Relaxed surfaces of Ni2Mn3O8 (C2/m)

Miller indices refer to the conventional cell with roughly a = 9.6 Å, b = 5.8 Å, c = 5.0 Å, beta = 97.8°. A slab's termination, or an adsorbate's site, needn't be the most stable one. Unless it was free, the lattice is the bulk crystal's, which may come from another functional.

A (010) slab (12 Mn, 8 Ni and 32 O atoms, net moment 20 μB), relaxed in r2SCAN+rVV10+U:
52
Lattice="4.8601 0 0 1.0108 9.2722 0 0 0 25.7097" pbc="T T F"
Mn 2.43 0 7.356
O 0.902 1.062 7.377
O 4.969 8.21 7.377
O 2.127 3.683 8.53
O 3.744 5.589 8.53
Mn 0 0 8.675
O 3.315 1.046 8.745
Ni 0.697 2.583 8.69
Ni 5.174 6.689 8.69
O 2.556 8.226 8.745
Mn 2.935 4.636 9.787
O 0.862 1.066 9.991
O 5.009 8.206 9.991
O 4.5 3.519 10.056
O 1.37 5.753 10.056
Mn 2.43 0 10.177
O 2.09 3.668 11.339
Mn 0.505 4.636 11.342
O 3.781 5.604 11.339
O 3.105 1.019 11.535
Ni 4.798 1.953 11.476
Ni 1.073 7.319 11.476
O 2.766 8.253 11.535
O 4.517 3.557 12.672
O 1.354 5.715 12.672
Mn 2.935 4.636 12.768
Mn 2.43 0 12.942
O 0.848 1.079 13.037
O 5.023 8.193 13.037
Ni 0.567 2.683 14.234
O 2.261 3.617 14.175
O 3.61 5.655 14.175
Ni 5.304 6.589 14.234
Mn 0 0 14.368
O 3.275 0.968 14.371
O 2.596 8.304 14.371
Mn 2.935 4.636 15.533
O 0.865 1.117 15.653
O 4.504 3.57 15.719
O 1.367 5.702 15.719
O 5.006 8.155 15.653
Mn 2.43 0 15.922
Ni 4.668 2.053 17.019
O 2.051 3.59 16.965
Mn 0.505 4.636 17.035
O 3.82 5.682 16.965
Ni 1.203 7.219 17.019
O 3.239 0.953 17.18
O 2.632 8.32 17.18
O 4.464 3.574 18.333
O 1.407 5.698 18.333
Mn 2.935 4.636 18.354

A (010) slab (12 Mn, 8 Ni and 32 O atoms, net moment 20 μB), relaxed in r2SCAN+rVV10+U with the first 26 atoms held:
52
Lattice="4.8601 0 0 1.0108 9.2722 0 0 0 24.3354" pbc="T T F"
O 4.51 3.549 9.979
O 1.361 5.723 9.979
Mn 2.43 0 10.061
Mn 2.935 4.636 10.133
O 0.856 1.087 10.214
O 5.015 8.185 10.214
Mn 0 0 11.516
O 3.272 0.973 11.516
Ni 0.554 2.686 11.516
O 2.253 3.621 11.516
O 3.618 5.651 11.516
Ni 5.317 6.586 11.516
O 2.599 8.299 11.516
O 0.856 1.087 12.819
O 5.015 8.185 12.819
Mn 2.935 4.636 12.9
Mn 2.43 0 12.972
O 4.51 3.549 13.053
O 1.361 5.723 13.053
O 3.113 1.015 14.356
Ni 4.812 1.95 14.356
O 2.094 3.663 14.356
Mn 0.505 4.636 14.356
O 3.777 5.609 14.356
Ni 1.059 7.322 14.356
O 2.758 8.258 14.356
O 1.295 0.949 6.76
O 4.576 8.323 6.76
Mn 2.935 4.636 7.325
Mn 2.43 0 7.446
O 4.477 3.578 7.357
O 1.394 5.694 7.357
Ni 4.943 2.014 8.565
Ni 0.928 7.258 8.565
O 3.232 0.969 8.671
O 2.038 3.573 8.72
Mn 0.505 4.636 8.665
O 3.833 5.699 8.72
O 2.639 8.303 8.671
O 4.478 3.526 15.636
O 1.393 5.747 15.636
Mn 2.43 0 15.822
O 0.916 1.16 15.914
Mn 2.935 4.636 15.935
O 4.955 8.112 15.914
Mn 0 0 17.046
Ni 0.699 2.753 16.973
Ni 5.172 6.519 16.973
O 3.36 0.972 17.139
O 2.511 8.3 17.139
O 2.149 3.704 17.224
O 3.722 5.568 17.224

A (010) slab (18 Mn, 12 Ni and 48 O atoms, net moment 30 μB), relaxed in r2SCAN+rVV10+U with the first 32 atoms held:
78
Lattice="4.8601 0 0 1.0108 9.2722 0 0 0 31.3887" pbc="T T F"
O 4.51 3.549 12.738
O 1.361 5.723 12.738
Mn 2.43 0 12.819
Mn 2.935 4.636 12.891
O 0.856 1.087 12.972
O 5.015 8.185 12.972
Mn 0 0 14.275
O 3.272 0.973 14.275
Ni 0.554 2.686 14.275
O 2.253 3.621 14.275
O 3.618 5.651 14.275
Ni 5.317 6.586 14.275
O 2.599 8.299 14.275
O 0.856 1.087 15.577
O 5.015 8.185 15.577
Mn 2.43 0 15.73
Mn 2.935 4.636 15.658
O 4.51 3.549 15.812
O 1.361 5.723 15.812
O 3.113 1.015 17.114
Ni 4.812 1.95 17.114
O 2.094 3.663 17.114
Mn 0.505 4.636 17.114
O 3.777 5.609 17.114
Ni 1.059 7.322 17.114
O 2.758 8.258 17.114
O 4.51 3.549 18.417
O 1.361 5.723 18.417
Mn 2.43 0 18.498
Mn 2.935 4.636 18.57
O 0.856 1.087 18.651
O 5.015 8.185 18.651
Mn 2.43 0 7.306
O 0.903 1.073 7.346
O 4.968 8.199 7.346
Mn 0 0 8.631
O 2.132 3.687 8.592
O 3.739 5.586 8.592
O 3.315 1.048 8.693
Ni 0.69 2.597 8.697
Ni 5.181 6.675 8.697
O 2.556 8.224 8.693
Mn 2.935 4.636 9.867
O 0.858 1.066 9.953
O 5.013 8.207 9.953
Mn 2.43 0 10.102
O 4.507 3.524 10.105
O 1.364 5.748 10.105
O 2.09 3.672 11.42
Mn 0.505 4.636 11.415
O 3.781 5.6 11.42
O 3.111 1.025 11.454
Ni 4.803 1.972 11.459
Ni 1.068 7.3 11.459
O 2.76 8.248 11.454
Ni 0.563 2.664 19.93
O 2.255 3.611 19.934
O 3.616 5.661 19.934
Ni 5.308 6.608 19.93
Mn 0 0 19.973
O 3.275 0.964 19.969
O 2.596 8.309 19.969
O 0.858 1.112 21.284
Mn 2.935 4.636 21.287
O 5.013 8.161 21.284
O 4.508 3.57 21.436
O 1.363 5.702 21.436
Mn 2.43 0 21.522
Ni 4.675 2.039 22.692
O 2.05 3.588 22.696
O 3.821 5.684 22.696
Ni 1.196 7.233 22.692
O 3.233 0.949 22.796
Mn 0.505 4.636 22.757
O 2.638 8.323 22.796
O 4.462 3.563 24.043
O 1.409 5.709 24.043
Mn 2.935 4.636 24.083
